Relaxed surfaces of TiPtSi (Pnma)

Miller indices refer to the conventional cell with roughly a = 6.4 Å, b = 3.8 Å, c = 7.3 Å. A slab's termination, or an adsorbate's site, needn't be the most stable one. Unless it was free, the lattice is the bulk crystal's, which may come from another functional.

A (210) slab (16 Pt, 16 Si and 16 Ti atoms), relaxed in RPBE:
48
Lattice="7.4372 0 0 0 10.0048 0 0 0 23.3896" pbc="T T F"
Si 0.896 0.29 7.321
Si 2.822 5.292 7.321
Ti 2.361 2.728 7.677
Ti 1.357 7.73 7.677
Pt 0.534 4.893 7.968
Pt 3.185 9.895 7.968
Pt 7.027 2.154 8.173
Pt 4.129 7.156 8.173
Si 4.673 1.756 8.407
Si 6.482 6.758 8.407
Ti 5.037 4.389 8.485
Ti 6.118 9.392 8.485
Si 0.895 3.291 9.856
Si 2.824 8.293 9.856
Ti 1.325 0.63 10.016
Ti 2.393 5.632 10.016
Pt 3.251 2.783 10.308
Pt 0.468 7.786 10.308
Pt 4.232 0.129 10.63
Pt 6.924 5.131 10.63
Ti 6.101 2.302 10.921
Ti 5.055 7.305 10.921
Si 4.61 4.656 11.104
Si 6.545 9.659 11.104
Si 2.827 1.235 12.286
Si 0.892 6.237 12.286
Ti 1.336 3.588 12.468
Ti 2.383 8.591 12.468
Pt 0.513 0.76 12.759
Pt 3.205 5.762 12.759
Pt 4.186 3.107 13.082
Pt 6.969 8.11 13.082
Ti 5.044 0.259 13.374
Ti 6.112 5.261 13.374
Si 6.542 2.6 13.534
Si 4.613 7.602 13.534
Ti 2.4 1.502 14.904
Ti 1.319 6.504 14.904
Si 2.764 4.135 14.982
Si 0.955 9.137 14.982
Pt 0.41 3.737 15.217
Pt 3.308 8.739 15.217
Pt 6.903 0.998 15.422
Pt 4.253 6 15.422
Ti 5.076 3.163 15.712
Ti 6.08 8.166 15.712
Si 4.615 0.599 16.069
Si 6.541 5.601 16.069

A (210) slab with F added as an adsorbate (1 F, 16 Pt, 16 Si and 16 Ti atoms), relaxed in RPBE with the first 24 atoms held:
49
Lattice="7.4372 0 0 0 10.0048 0 0 0 23.3896" pbc="T T F"
Si 0.896 0.29 6.071
Si 2.822 5.292 6.071
Ti 2.361 2.728 6.427
Ti 1.357 7.73 6.427
Pt 0.534 4.893 6.718
Pt 3.185 9.895 6.718
Pt 7.027 2.154 6.923
Pt 4.129 7.156 6.923
Si 4.673 1.756 7.157
Ti 5.037 4.389 7.235
Si 6.482 6.758 7.157
Ti 6.118 9.392 7.235
Si 0.895 3.291 8.606
Si 2.824 8.293 8.606
Ti 1.325 0.63 8.766
Ti 2.393 5.632 8.766
Pt 3.251 2.783 9.058
Pt 0.468 7.786 9.058
Pt 4.232 0.129 9.38
Pt 6.924 5.131 9.38
Ti 6.101 2.302 9.671
Ti 5.055 7.305 9.671
Si 4.61 4.656 9.854
Si 6.545 9.659 9.854
Si 2.825 1.24 11.038
Si 0.887 6.239 11.033
Ti 1.334 3.583 11.229
Ti 2.375 8.6 11.214
Pt 0.503 0.783 11.502
Pt 3.205 5.752 11.502
Pt 4.2 3.104 11.844
Pt 6.963 8.119 11.82
Ti 5.048 0.261 12.101
Ti 6.109 5.256 12.136
Si 6.524 2.613 12.34
Si 4.61 7.597 12.267
Ti 1.338 6.515 13.635
Ti 2.387 1.501 13.654
Si 2.802 4.133 13.713
Si 0.931 9.156 13.714
Pt 3.275 8.717 13.936
Pt 0.431 3.754 13.991
Pt 6.888 1.025 14.18
Pt 4.267 6.023 14.161
Ti 6.073 8.181 14.455
Si 4.608 0.536 14.762
Ti 5.069 3.195 14.794
Si 6.582 5.659 14.778
F 4.932 3.3 16.574
